Relaxed surfaces of Cu2CdSnSe4 (I-42m)

Miller indices refer to the conventional cell with roughly a = 5.8 Å, c = 11.4 Å. A slab's termination, or an adsorbate's site, needn't be the most stable one. Unless it was free, the lattice is the bulk crystal's, which may come from another functional.

A (305) slab (14 Cd, 28 Cu, 56 Se and 14 Sn atoms), relaxed in r2SCAN+rVV10 with the first 42 atoms held:
112
Lattice="11.6484 0 0 -2.9121 22.4633 0 0 0 24.7284" pbc="T T F"
Cu 0 8.4 10.516
Cu 5.824 8.4 10.516
Se 4.4 6.487 10.842
Se 10.225 6.487 10.842
Se 4.4 2.196 10.929
Se 10.225 2.196 10.929
Sn 0 4.342 10.886
Sn 5.824 4.342 10.886
Cu 0 0.283 11.255
Cu 5.824 0.283 11.255
Se 1.424 20.876 11.533
Se 7.248 20.876 11.533
Cd 2.912 18.688 11.625
Cd 8.736 18.688 11.625
Se 1.424 16.501 11.717
Se 7.248 16.501 11.717
Cu 2.912 14.63 11.995
Cu 8.736 14.63 11.995
Se 1.488 12.717 12.321
Se 7.312 12.717 12.321
Se 1.488 8.425 12.408
Se 7.312 8.425 12.408
Sn 2.912 10.571 12.364
Sn 8.736 10.571 12.364
Cu 2.912 6.513 12.734
Cu 8.736 6.513 12.734
Se 1.424 4.642 13.011
Se 7.248 4.642 13.011
Cd 2.912 2.454 13.103
Cd 8.736 2.454 13.103
Se 1.424 0.267 13.196
Se 7.248 0.267 13.196
Cu 0 20.859 13.473
Cu 5.824 20.859 13.473
Sn 0 16.801 13.843
Sn 5.824 16.801 13.843
Se -1.424 18.946 13.799
Se 4.4 18.946 13.799
Se -1.424 14.655 13.886
Se 4.4 14.655 13.886
Cu 0 12.742 14.212
Cu 5.824 12.742 14.212
Se 6.896 20.291 7.294
Se 1.669 20.423 7.336
Se 7.191 16.585 7.57
Se 1.304 16.391 7.714
Se 1.482 12.294 7.78
Sn 2.998 14.444 7.774
Se 7.268 12.262 7.979
Cu 2.41 18.379 8.17
Cu 8.276 18.571 8.186
Se 6.906 8.527 8.344
Se 1.081 8.578 8.377
Cd 8.514 21.801 8.369
Se 1.258 4.246 8.655
Sn 8.131 14.543 8.666
Se 7.224 4.093 8.785
Cu 2.379 10.455 8.84
Cu 8.212 10.347 8.927
Cd 8.209 6.539 9.146
Se 7.088 0.219 9.21
Cd 2.397 6.599 9.159
Sn 0.208 20.587 9.295
Se 1.734 0.388 9.434
Se -1.409 18.521 9.443
Se 4.389 18.258 9.491
Sn 5.543 20.573 9.53
Cu 8.273 2.16 9.642
Cu 2.613 2.658 9.569
Cu 5.978 16.308 9.624
Cu 0.076 16.592 9.712
Cd 0.125 12.462 10.009
Se 4.311 14.611 10.067
Se -1.418 14.716 10.079
Se 4.279 10.216 10.237
Cd 5.749 12.395 10.173
Se 10.165 10.314 10.262
Se 10.159 10.844 14.472
Se 4.298 10.902 14.483
Cd 5.741 8.692 14.555
Se 4.305 6.473 14.662
Se 10.231 6.484 14.65
Cd 0.145 8.72 14.721
Cu 0.112 4.621 15.018
Cu 5.919 4.724 15.081
Cu 8.279 18.958 15.086
Sn 11.396 0.505 15.211
Cu 2.602 18.522 15.162
Se 4.42 2.709 15.274
Se 10.195 2.789 15.252
Se 1.728 20.787 15.27
Sn 6.003 0.615 15.42
Se 7.085 20.89 15.532
Cd 2.397 14.553 15.573
Cd 8.215 14.599 15.581
Cu 8.208 10.833 15.801
Cu 2.396 10.678 15.884
Se 7.218 17.037 15.946
Se 1.266 16.91 16.069
Sn 8.202 6.66 16.156
Se 1.099 12.556 16.342
Se 6.885 12.635 16.393
Cd -0.184 21.791 16.44
Cu 2.418 2.721 16.501
Cu 8.263 2.653 16.594
Se 7.254 8.925 16.754
Sn 2.986 6.663 16.938
Se 1.313 4.703 17.04
Se 1.511 8.835 16.952
Se 7.152 4.614 17.132
Se 1.118 0.911 17.401
Se 7.376 0.694 17.457
